Relaxed structures from a DFT study of Pb on Rh's site at the coherent twin boundary on (111) in Rh (Fm-3m)

They can include metastable forms and reference structures, such as a clean host or a free molecule. Learned potentials proposed many of the starting structures, and made any amorphous part.

A guest at one site (PbRh191), relaxed in r2SCAN:
192
Lattice="8.0634 -4.6554 0 0 9.3109 0 0 0 35.1183" pbc="T T T"
Rh 5.376 -3.104 2.175
Rh 1.343 -0.776 2.171
Rh 4.032 -0.776 2.171
Rh 6.72 -0.776 2.178
Rh 0 1.551 2.171
Rh 2.688 1.552 2.178
Rh 5.376 1.551 2.171
Rh 1.344 3.88 2.171
Rh 4.031 3.88 2.171
Rh 6.719 3.879 2.178
Rh 0 6.207 2.175
Rh 2.688 6.207 2.178
Rh 6.723 -3.875 4.372
Rh 5.37 -1.552 4.372
Rh 8.049 -1.544 4.351
Rh 1.342 0.775 4.366
Rh 4.034 0.775 4.366
Rh 6.716 0.781 4.372
Rh 2.688 3.106 4.366
Rh 5.39 3.112 4.351
Rh 1.341 5.426 4.372
Rh 4.034 5.426 4.372
Rh 2.688 7.743 4.351
Rh 0.006 7.759 4.372
Rh 2.688 -0.038 6.514
Rh 1.311 2.347 6.514
Rh 4.064 2.347 6.514
Rh 6.714 -2.324 6.559
Rh 0.002 0.001 6.564
Rh 5.374 0.001 6.564
Rh 8.057 0.003 6.559
Rh 6.725 2.331 6.559
Rh 2.688 4.653 6.564
Rh 5.382 4.659 6.559
Rh 1.344 6.976 6.559
Rh 4.032 6.976 6.559
Rh 5.376 -3.104 8.777
Rh 8.002 -3.11 8.777
Rh 4.068 -0.826 8.777
Rh 6.725 -0.779 8.777
Rh 5.437 1.545 8.777
Pb 2.688 1.552 8.777
Rh 1.319 3.936 8.777
Rh 4.057 3.936 8.777
Rh 6.714 3.877 8.777
Rh 0 6.207 8.777
Rh 2.688 6.213 8.777
Rh 1.307 8.485 8.777
Rh 6.714 -2.324 10.996
Rh 0.002 0.001 10.991
Rh 2.688 -0.038 11.041
Rh 5.374 0.001 10.991
Rh 8.057 0.003 10.996
Rh 1.311 2.347 11.041
Rh 4.064 2.347 11.041
Rh 6.725 2.331 10.996
Rh 2.688 4.653 10.991
Rh 5.382 4.659 10.996
Rh 1.344 6.976 10.996
Rh 4.032 6.976 10.996
Rh 6.723 -3.875 13.183
Rh 5.37 -1.552 13.183
Rh 8.049 -1.544 13.203
Rh 1.342 0.775 13.188
Rh 4.034 0.775 13.188
Rh 6.716 0.781 13.183
Rh 2.688 3.106 13.188
Rh 5.39 3.112 13.203
Rh 1.341 5.426 13.183
Rh 4.034 5.426 13.183
Rh 2.688 7.743 13.203
Rh 0.006 7.759 13.183
Rh 5.376 -3.104 15.38
Rh 1.343 -0.776 15.383
Rh 4.032 -0.776 15.383
Rh 6.72 -0.776 15.376
Rh 0 1.551 15.383
Rh 2.688 1.552 15.377
Rh 5.376 1.551 15.383
Rh 1.344 3.88 15.383
Rh 4.031 3.88 15.383
Rh 6.719 3.879 15.376
Rh 0 6.207 15.38
Rh 2.688 6.207 15.376
Rh 6.719 -2.327 17.573
Rh 0 0 17.571
Rh 2.688 0 17.571
Rh 5.376 0 17.571
Rh 8.062 0 17.573
Rh 1.344 2.327 17.571
Rh 4.031 2.327 17.571
Rh 6.72 2.329 17.573
Rh 2.688 4.656 17.571
Rh 5.377 4.656 17.573
Rh 1.344 6.982 17.573
Rh 4.031 6.982 17.573
Rh 6.72 -3.879 19.763
Rh 2.688 -1.552 19.764
Rh 5.375 -1.552 19.763
Rh 1.345 0.776 19.765
Rh 4.031 0.776 19.765
Rh 6.719 0.776 19.763
Rh 0 3.104 19.764
Rh 2.688 3.103 19.765
Rh 5.376 3.104 19.764
Rh 1.344 5.431 19.763
Rh 4.032 5.431 19.763
Rh 0 7.759 19.763
Rh 5.376 -3.104 21.957
Rh 1.344 -0.776 21.957
Rh 4.032 -0.776 21.957
Rh 6.719 -0.776 21.956
Rh 0 1.552 21.957
Rh 2.688 1.552 21.957
Rh 5.376 1.552 21.957
Rh 1.344 3.88 21.957
Rh 4.032 3.88 21.957
Rh 6.72 3.88 21.956
Rh 0 6.207 21.957
Rh 2.688 6.207 21.956
Rh 4.032 -2.328 24.14
Rh 6.72 -2.328 24.14
Rh -0.001 0 24.141
Rh 2.688 0 24.14
Rh 5.376 0 24.141
Rh 1.344 2.328 24.14
Rh 4.031 2.328 24.14
Rh 6.719 2.328 24.14
Rh 0 4.655 24.14
Rh 2.688 4.656 24.141
Rh 5.376 4.655 24.14
Rh 1.344 6.983 24.14
Rh 6.719 -3.879 26.336
Rh 2.688 -1.552 26.336
Rh 5.375 -1.552 26.336
Rh 1.344 0.776 26.336
Rh 4.032 0.776 26.336
Rh 6.72 0.776 26.336
Rh 0 3.104 26.336
Rh 2.688 3.103 26.336
Rh 5.376 3.104 26.336
Rh 1.343 5.431 26.336
Rh 4.032 5.431 26.336
Rh 0 7.759 26.336
Rh 4.032 -2.328 28.533
Rh 6.72 -2.328 28.533
Rh -0.001 0 28.532
Rh 2.688 0 28.533
Rh 5.376 0 28.532
Rh 1.344 2.328 28.533
Rh 4.031 2.328 28.533
Rh 6.719 2.328 28.533
Rh 0 4.655 28.533
Rh 2.688 4.656 28.532
Rh 5.376 4.655 28.533
Rh 1.344 6.983 28.533
Rh 5.376 -3.104 30.716
Rh 1.344 -0.776 30.716
Rh 4.032 -0.776 30.716
Rh 6.719 -0.776 30.717
Rh 0 1.552 30.716
Rh 2.688 1.552 30.716
Rh 5.376 1.552 30.716
Rh 1.344 3.88 30.716
Rh 4.032 3.88 30.716
Rh 6.72 3.88 30.717
Rh 0 6.207 30.716
Rh 2.688 6.207 30.717
Rh 6.72 -3.879 32.91
Rh 2.688 -1.552 32.909
Rh 5.375 -1.552 32.91
Rh 1.345 0.776 32.908
Rh 4.031 0.776 32.908
Rh 6.719 0.776 32.91
Rh 0 3.104 32.909
Rh 2.688 3.103 32.908
Rh 5.376 3.104 32.909
Rh 1.344 5.431 32.91
Rh 4.032 5.431 32.91
Rh 0 7.759 32.91
Rh 6.719 -2.327 35.1
Rh 0 0 35.102
Rh 2.688 0 35.102
Rh 5.376 0 35.102
Rh 8.062 0 35.1
Rh 1.344 2.327 35.102
Rh 4.031 2.327 35.102
Rh 6.72 2.329 35.1
Rh 2.688 4.656 35.102
Rh 5.377 4.656 35.1
Rh 1.344 6.982 35.1
Rh 4.031 6.982 35.1

A guest at one site (PbRh191), relaxed in r2SCAN:
192
Lattice="8.0634 -4.6554 0 0 9.3109 0 0 0 35.1183" pbc="T T T"
Rh 5.363 -3.096 2.156
Rh 1.345 -0.777 2.168
Rh 4.029 -0.772 2.178
Rh 6.717 -0.781 2.178
Rh 0 1.553 2.168
Rh 2.701 1.559 2.156
Rh 5.381 1.552 2.178
Rh 1.346 3.875 2.178
Rh 4.035 3.884 2.178
Rh 6.718 3.879 2.168
Rh 0 6.193 2.156
Rh 2.683 6.208 2.178
Rh 6.686 -3.86 4.32
Rh 1.378 0.795 4.32
Rh 0 7.72 4.32
Rh 2.684 -1.549 4.382
Rh 5.367 -1.548 4.374
Rh 4.039 0.781 4.374
Rh 6.721 0.767 4.374
Rh 0 3.099 4.382
Rh 2.696 3.107 4.374
Rh 5.38 3.106 4.382
Rh 1.343 5.422 4.374
Rh 4.024 5.437 4.374
Rh 4.032 -2.328 6.578
Rh 6.691 -2.278 6.576
Pb 0 0 6.587
Rh 2.745 0 6.576
Rh 5.376 0 6.574
Rh 4.031 2.327 6.578
Rh 6.691 2.278 6.576
Rh 1.373 2.377 6.576
Rh 0 4.656 6.578
Rh 2.688 4.655 6.574
Rh 5.318 4.656 6.576
Rh 1.372 6.934 6.576
Rh 5.379 -3.105 8.789
Rh 1.384 -0.799 8.845
Rh 4.037 -0.776 8.791
Rh 6.717 -0.771 8.791
Rh 5.372 1.547 8.791
Rh 0 1.598 8.845
Rh 2.685 1.55 8.789
Rh 1.346 3.885 8.791
Rh 4.026 3.879 8.791
Rh 6.679 3.856 8.845
Rh 0 6.211 8.789
Rh 2.691 6.202 8.791
Rh 4.032 -2.328 10.996
Rh 6.713 -2.325 11.005
Rh 0 0 10.995
Rh 2.693 0.004 11.005
Rh 5.376 0 10.997
Rh 1.35 2.33 11.005
Rh 4.032 2.328 10.996
Rh 6.721 2.321 11.005
Rh 0 4.655 10.996
Rh 2.688 4.655 10.997
Rh 5.37 4.66 11.005
Rh 1.343 6.976 11.005
Rh 6.719 -3.879 13.183
Rh 2.69 -1.553 13.185
Rh 5.375 -1.551 13.182
Rh 1.344 0.776 13.183
Rh 4.033 0.776 13.182
Rh 6.719 0.775 13.182
Rh 0 3.106 13.185
Rh 2.688 3.105 13.182
Rh 5.373 3.102 13.185
Rh 1.344 5.43 13.182
Rh 4.031 5.431 13.182
Rh 0 7.759 13.183
Rh 5.375 -3.103 15.376
Rh 1.344 -0.776 15.375
Rh 4.031 -0.775 15.377
Rh 6.719 -0.777 15.377
Rh 0 1.551 15.375
Rh 2.688 1.552 15.376
Rh 5.376 1.552 15.377
Rh 1.344 3.879 15.377
Rh 4.032 3.88 15.377
Rh 6.72 3.88 15.375
Rh 0 6.207 15.376
Rh 2.687 6.207 15.377
Rh 4.032 -2.328 17.568
Rh 6.72 -2.328 17.569
Rh 0 0 17.568
Rh 2.688 0 17.569
Rh 5.376 0 17.567
Rh 1.344 2.327 17.569
Rh 4.032 2.328 17.568
Rh 6.72 2.328 17.569
Rh 0 4.655 17.568
Rh 2.688 4.655 17.567
Rh 5.376 4.656 17.569
Rh 1.344 6.983 17.569
Rh 6.719 -3.879 19.76
Rh 2.687 -1.552 19.76
Rh 5.376 -1.552 19.76
Rh 1.344 0.776 19.76
Rh 4.032 0.776 19.76
Rh 6.719 0.776 19.76
Rh 0 3.103 19.76
Rh 2.688 3.104 19.76
Rh 5.376 3.104 19.76
Rh 1.344 5.431 19.76
Rh 4.032 5.431 19.76
Rh 0 7.759 19.76
Rh 5.376 -3.104 21.953
Rh 1.344 -0.776 21.953
Rh 4.032 -0.776 21.952
Rh 6.72 -0.776 21.952
Rh 0 1.552 21.953
Rh 2.688 1.552 21.953
Rh 5.375 1.552 21.952
Rh 1.344 3.88 21.952
Rh 4.032 3.879 21.952
Rh 6.719 3.879 21.953
Rh 0 6.207 21.953
Rh 2.688 6.207 21.952
Rh 4.032 -2.328 24.137
Rh 6.719 -2.328 24.137
Rh 0 0 24.136
Rh 2.688 0 24.137
Rh 5.376 0 24.137
Rh 1.344 2.328 24.137
Rh 4.032 2.328 24.137
Rh 6.72 2.328 24.137
Rh 0 4.655 24.137
Rh 2.688 4.655 24.137
Rh 5.376 4.656 24.137
Rh 1.344 6.983 24.137
Rh 6.72 -3.88 26.333
Rh 2.688 -1.552 26.332
Rh 5.376 -1.552 26.333
Rh 1.344 0.776 26.333
Rh 4.032 0.776 26.333
Rh 6.719 0.776 26.333
Rh 0 3.104 26.332
Rh 2.688 3.104 26.333
Rh 5.376 3.104 26.332
Rh 1.344 5.431 26.333
Rh 4.032 5.431 26.333
Rh 0 7.759 26.333
Rh 4.031 -2.327 28.53
Rh 6.719 -2.327 28.529
Rh 0 0 28.529
Rh 2.688 0 28.529
Rh 5.376 0 28.529
Rh 1.344 2.328 28.529
Rh 4.032 2.328 28.53
Rh 6.719 2.327 28.529
Rh 0 4.655 28.53
Rh 2.688 4.655 28.529
Rh 5.375 4.656 28.529
Rh 1.344 6.983 28.529
Rh 5.376 -3.104 30.713
Rh 1.343 -0.776 30.711
Rh 4.031 -0.776 30.714
Rh 6.72 -0.776 30.714
Rh 0 1.551 30.711
Rh 2.688 1.552 30.713
Rh 5.376 1.552 30.714
Rh 1.344 3.879 30.714
Rh 4.032 3.88 30.714
Rh 6.72 3.88 30.711
Rh 0 6.207 30.713
Rh 2.687 6.207 30.714
Rh 6.72 -3.88 32.906
Rh 2.688 -1.552 32.908
Rh 5.374 -1.551 32.906
Rh 1.344 0.776 32.906
Rh 4.033 0.777 32.906
Rh 6.72 0.775 32.906
Rh 0 3.104 32.908
Rh 2.689 3.104 32.906
Rh 5.375 3.103 32.908
Rh 1.344 5.43 32.906
Rh 4.031 5.432 32.906
Rh 0 7.759 32.906
Rh 4.032 -2.328 35.103
Rh 6.72 -2.327 35.095
Rh 0 0 35.098
Rh 2.689 -0.001 35.095
Rh 5.376 0 35.099
Rh 1.344 2.329 35.095
Rh 4.031 2.328 35.103
Rh 6.718 2.327 35.095
Rh 0 4.656 35.103
Rh 2.688 4.655 35.099
Rh 5.375 4.655 35.095
Rh 1.345 6.983 35.095

A guest at one site (PbRh191), relaxed in r2SCAN:
192
Lattice="8.0634 -4.6554 0 0 9.3109 0 0 0 35.1183" pbc="T T T"
Rh 8.029 -3.084 2.122
Rh 2.722 1.571 2.122
Rh 1.344 8.496 2.122
Rh 5.369 -3.098 2.179
Rh 4.028 -0.774 2.185
Rh 6.712 -0.772 2.179
Rh 5.383 1.557 2.179
Rh 1.344 3.875 2.185
Rh 4.04 3.883 2.179
Rh 6.724 3.882 2.185
Rh 0.001 6.199 2.179
Rh 2.687 6.199 2.179
Rh 5.375 -1.552 4.39
Rh 8.034 -1.501 4.389
Pb 1.344 0.776 4.383
Rh 4.09 0.776 4.389
Rh 6.72 0.776 4.39
Rh 5.376 3.104 4.39
Rh 8.034 3.053 4.389
Rh 2.717 3.154 4.389
Rh 1.344 5.431 4.39
Rh 4.032 5.431 4.39
Rh 6.661 5.431 4.389
Rh 2.717 7.709 4.389
Rh 4.04 -2.331 6.59
Rh 6.723 -2.33 6.584
Rh 2.718 -0.017 6.647
Rh 5.383 -0.006 6.59
Rh 4.028 2.326 6.584
Rh 6.711 2.324 6.59
Rh 1.344 2.363 6.647
Rh 5.369 4.65 6.59
Rh 8.033 4.638 6.647
Rh 0.001 4.664 6.59
Rh 2.687 4.664 6.59
Rh 1.344 6.987 6.584
Rh 8.06 -3.102 8.804
Rh 4.043 -0.782 8.815
Rh 6.725 -0.775 8.79
Rh 5.373 1.547 8.79
Rh 2.691 1.554 8.804
Rh 8.06 1.556 8.79
Rh 1.344 3.893 8.815
Rh 4.026 3.88 8.79
Rh 6.708 3.873 8.815
Rh 2.691 6.212 8.79
Rh 5.378 6.202 8.79
Rh 1.344 8.531 8.804
Rh 4.034 -2.329 10.995
Rh 6.719 -2.327 10.995
Rh -0.001 0 10.998
Rh 2.688 0 10.998
Rh 5.378 -0.001 10.995
Rh 1.344 2.328 10.998
Rh 4.033 2.328 10.995
Rh 6.717 2.327 10.995
Rh 0 4.658 10.995
Rh 2.688 4.658 10.995
Rh 5.374 4.654 10.995
Rh 1.344 6.982 10.995
Rh 6.719 -3.879 13.18
Rh 2.688 -1.553 13.18
Rh 5.375 -1.552 13.18
Rh 1.344 0.776 13.179
Rh 4.032 0.776 13.18
Rh 6.72 0.776 13.178
Rh -0.001 3.104 13.18
Rh 2.688 3.104 13.18
Rh 5.376 3.104 13.18
Rh 1.344 5.431 13.18
Rh 4.032 5.431 13.178
Rh 0 7.758 13.18
Rh 5.376 -3.103 15.373
Rh 1.344 -0.776 15.372
Rh 4.032 -0.776 15.372
Rh 6.719 -0.776 15.373
Rh 0 1.552 15.372
Rh 2.688 1.552 15.372
Rh 5.375 1.552 15.373
Rh 1.344 3.88 15.372
Rh 4.032 3.879 15.373
Rh 6.719 3.879 15.372
Rh 0 6.207 15.373
Rh 2.687 6.207 15.373
Rh 4.032 -2.328 17.564
Rh 6.72 -2.328 17.564
Rh 0 0 17.564
Rh 2.688 0 17.564
Rh 5.376 0 17.564
Rh 1.344 2.328 17.564
Rh 4.032 2.328 17.564
Rh 6.719 2.328 17.564
Rh 0 4.656 17.564
Rh 2.688 4.656 17.564
Rh 5.376 4.655 17.564
Rh 1.344 6.983 17.564
Rh 6.72 -3.88 19.756
Rh 2.688 -1.552 19.756
Rh 5.375 -1.552 19.756
Rh 1.344 0.776 19.757
Rh 4.032 0.776 19.756
Rh 6.72 0.776 19.756
Rh 0 3.104 19.756
Rh 2.688 3.104 19.756
Rh 5.376 3.104 19.756
Rh 1.344 5.431 19.756
Rh 4.032 5.431 19.756
Rh 0 7.759 19.756
Rh 5.376 -3.104 21.949
Rh 1.344 -0.776 21.949
Rh 4.032 -0.776 21.949
Rh 6.72 -0.776 21.949
Rh 0 1.552 21.949
Rh 2.688 1.552 21.949
Rh 5.376 1.552 21.949
Rh 1.344 3.88 21.949
Rh 4.032 3.879 21.949
Rh 6.719 3.879 21.949
Rh 0 6.207 21.949
Rh 2.688 6.207 21.949
Rh 4.032 -2.328 24.133
Rh 6.719 -2.328 24.132
Rh 0 0 24.133
Rh 2.688 0 24.133
Rh 5.376 0 24.133
Rh 1.344 2.327 24.133
Rh 4.032 2.328 24.132
Rh 6.719 2.328 24.133
Rh 0 4.656 24.133
Rh 2.688 4.656 24.133
Rh 5.376 4.655 24.133
Rh 1.344 6.983 24.132
Rh 6.719 -3.879 26.329
Rh 2.688 -1.552 26.329
Rh 5.375 -1.552 26.331
Rh 1.344 0.776 26.329
Rh 4.032 0.776 26.329
Rh 6.72 0.776 26.329
Rh 0 3.104 26.329
Rh 2.688 3.104 26.329
Rh 5.376 3.104 26.331
Rh 1.344 5.431 26.331
Rh 4.032 5.431 26.329
Rh 0 7.759 26.329
Rh 4.031 -2.327 28.526
Rh 6.719 -2.328 28.526
Rh 0.001 0 28.524
Rh 2.687 0 28.524
Rh 5.375 0 28.526
Rh 1.344 2.327 28.524
Rh 4.032 2.328 28.526
Rh 6.72 2.328 28.526
Rh 0 4.655 28.526
Rh 2.688 4.655 28.526
Rh 5.376 4.656 28.526
Rh 1.344 6.983 28.526
Rh 5.375 -3.103 30.709
Rh 1.344 -0.776 30.709
Rh 4.032 -0.776 30.711
Rh 6.718 -0.776 30.709
Rh 0 1.552 30.709
Rh 2.688 1.552 30.709
Rh 5.377 1.553 30.709
Rh 1.344 3.879 30.711
Rh 4.033 3.88 30.709
Rh 6.72 3.88 30.711
Rh 0 6.206 30.709
Rh 2.687 6.206 30.709
Rh 2.689 -1.552 32.899
Rh 5.375 -1.552 32.908
Rh 1.344 0.776 32.903
Rh 4.033 0.775 32.899
Rh 6.72 0.776 32.905
Rh 0 3.105 32.899
Rh 2.688 3.105 32.899
Rh 5.376 3.104 32.908
Rh 8.063 3.103 32.899
Rh 1.344 5.431 32.908
Rh 4.032 5.431 32.905
Rh 6.719 5.431 32.899
Rh 6.707 -2.32 35.079
Rh 2.689 -0.001 35.09
Rh 5.373 0.004 35.102
Rh 8.061 -0.005 35.102
Rh 1.344 2.329 35.09
Rh 4.044 2.335 35.079
Rh 6.725 2.328 35.102
Rh 2.69 4.651 35.102
Rh 5.379 4.66 35.102
Rh 8.062 4.655 35.09
Rh 1.344 6.969 35.079
Rh 4.026 6.983 35.102

A guest at one site (PbRh191), relaxed in r2SCAN:
192
Lattice="8.0634 -4.6554 0 0 9.3109 0 0 0 35.1183" pbc="T T T"
Rh 5.376 -3.104 2.193
Rh 8.005 -3.104 2.193
Rh 4.061 -0.827 2.193
Rh 6.72 -0.776 2.194
Pb 2.688 1.552 2.192
Rh 5.434 1.552 2.193
Rh 1.315 3.931 2.193
Rh 4.061 3.931 2.193
Rh 6.719 3.879 2.194
Rh 0 6.207 2.193
Rh 2.688 6.207 2.194
Rh 1.314 8.484 2.193
Rh 5.383 -1.555 4.404
Rh 2.688 -1.547 4.397
Rh 6.726 0.771 4.404
Rh 0.004 3.101 4.397
Rh 5.371 3.101 4.397
Rh 8.056 3.1 4.404
Rh 1.345 5.44 4.404
Rh 4.031 5.44 4.404
Rh 6.713 5.426 4.404
Rh 1.31 0.757 4.459
Rh 4.065 0.757 4.459
Rh 2.688 3.142 4.459
Rh 4.034 -2.323 6.591
Rh 6.723 -2.332 6.591
Rh 2.688 -0.001 6.603
Rh 5.39 -0.008 6.614
Rh 1.343 2.328 6.603
Rh 4.033 2.328 6.603
Rh 6.716 2.323 6.591
Rh 8.049 4.647 6.614
Rh 0.006 4.655 6.591
Rh 2.688 4.672 6.614
Rh 5.37 4.655 6.591
Rh 1.342 6.988 6.591
Rh 5.376 -3.104 8.793
Rh 8.062 -3.104 8.798
Rh 4.033 -0.777 8.798
Rh 6.719 -0.776 8.789
Rh 2.688 1.552 8.795
Rh 5.377 1.551 8.798
Rh 1.343 3.881 8.798
Rh 4.032 3.881 8.798
Rh 6.72 3.88 8.789
Rh 0 6.207 8.793
Rh 2.688 6.207 8.789
Rh 1.343 8.534 8.798
Rh 6.719 -2.327 10.991
Rh 0 0 10.993
Rh 2.688 0 10.992
Rh 5.376 0 10.993
Rh 8.062 0 10.991
Rh 1.344 2.328 10.992
Rh 4.032 2.328 10.992
Rh 6.72 2.329 10.991
Rh 2.688 4.656 10.993
Rh 5.377 4.656 10.991
Rh 1.344 6.982 10.991
Rh 4.031 6.982 10.991
Rh 6.719 -3.88 13.176
Rh 2.688 -1.552 13.175
Rh 5.376 -1.552 13.176
Rh 1.344 0.776 13.176
Rh 4.032 0.776 13.176
Rh 6.72 0.776 13.176
Rh 0 3.104 13.175
Rh 2.688 3.104 13.176
Rh 5.376 3.104 13.175
Rh 1.344 5.432 13.176
Rh 4.032 5.432 13.176
Rh 0 7.759 13.176
Rh 5.376 -3.104 15.37
Rh 1.344 -0.776 15.369
Rh 4.032 -0.776 15.369
Rh 6.719 -0.776 15.368
Rh 0 1.552 15.369
Rh 2.688 1.552 15.368
Rh 5.376 1.552 15.369
Rh 1.344 3.879 15.369
Rh 4.032 3.879 15.369
Rh 6.72 3.88 15.368
Rh 0 6.207 15.37
Rh 2.688 6.207 15.368
Rh 4.032 -2.328 17.561
Rh 6.72 -2.328 17.561
Rh 0 0 17.561
Rh 2.688 0 17.56
Rh 5.376 0 17.561
Rh 1.344 2.328 17.56
Rh 4.032 2.328 17.56
Rh 6.719 2.328 17.561
Rh 0 4.655 17.561
Rh 2.688 4.655 17.561
Rh 5.376 4.655 17.561
Rh 1.344 6.983 17.561
Rh 6.72 -3.88 19.752
Rh 2.688 -1.552 19.753
Rh 5.376 -1.552 19.752
Rh 1.344 0.776 19.752
Rh 4.032 0.776 19.752
Rh 6.719 0.776 19.752
Rh 0 3.104 19.753
Rh 2.688 3.104 19.752
Rh 5.375 3.104 19.753
Rh 1.344 5.431 19.752
Rh 4.032 5.431 19.752
Rh 0 7.759 19.752
Rh 5.376 -3.104 21.945
Rh 1.344 -0.776 21.946
Rh 4.032 -0.776 21.946
Rh 6.719 -0.776 21.945
Rh 0 1.552 21.946
Rh 2.688 1.552 21.945
Rh 5.376 1.552 21.946
Rh 1.344 3.88 21.946
Rh 4.032 3.88 21.946
Rh 6.72 3.88 21.945
Rh 0 6.207 21.945
Rh 2.688 6.207 21.945
Rh 4.032 -2.328 24.129
Rh 6.72 -2.328 24.129
Rh 0 0 24.129
Rh 2.688 0 24.129
Rh 5.376 0 24.129
Rh 1.344 2.328 24.129
Rh 4.032 2.328 24.129
Rh 6.719 2.328 24.129
Rh 0 4.655 24.129
Rh 2.688 4.655 24.129
Rh 5.375 4.655 24.129
Rh 1.344 6.983 24.129
Rh 6.72 -3.879 26.326
Rh 2.688 -1.552 26.326
Rh 5.375 -1.552 26.326
Rh 1.344 0.776 26.324
Rh 4.031 0.776 26.324
Rh 6.72 0.776 26.326
Rh 0 3.104 26.326
Rh 2.688 3.103 26.324
Rh 5.376 3.104 26.326
Rh 1.343 5.431 26.326
Rh 4.032 5.431 26.326
Rh 0 7.759 26.326
Rh 6.718 -2.327 28.522
Rh -0.001 0 28.524
Rh 2.688 0 28.522
Rh 5.376 0 28.524
Rh 8.062 0 28.522
Rh 1.344 2.328 28.522
Rh 4.031 2.328 28.522
Rh 6.721 2.329 28.522
Rh 2.688 4.656 28.524
Rh 5.377 4.656 28.522
Rh 1.344 6.982 28.522
Rh 4.031 6.982 28.522
Rh 5.376 -3.104 30.708
Rh 8.062 -3.104 30.703
Rh 4.033 -0.777 30.703
Rh 6.72 -0.776 30.712
Rh 2.688 1.552 30.706
Rh 5.377 1.551 30.703
Rh 1.344 3.881 30.703
Rh 4.032 3.881 30.703
Rh 6.719 3.879 30.712
Rh 0 6.207 30.708
Rh 2.688 6.207 30.712
Rh 1.343 8.534 30.703
Rh 6.723 -3.875 32.906
Rh 5.37 -1.551 32.906
Rh 8.051 -1.544 32.884
Rh 1.343 0.775 32.895
Rh 4.033 0.775 32.895
Rh 6.716 0.78 32.906
Rh 2.688 3.105 32.895
Rh 5.388 3.111 32.884
Rh 1.342 5.426 32.906
Rh 4.034 5.426 32.906
Rh 2.688 7.744 32.884
Rh 0.006 7.76 32.906
Rh 2.688 -0.039 35.046
Rh 1.31 2.347 35.046
Rh 4.065 2.347 35.046
Rh 6.713 -2.322 35.102
Rh 0.004 0.003 35.109
Rh 5.371 0.003 35.109
Rh 8.055 0.003 35.102
Rh 6.727 2.333 35.102
Rh 2.688 4.65 35.109
Rh 5.384 4.659 35.102
Rh 1.345 6.974 35.102
Rh 4.031 6.974 35.102
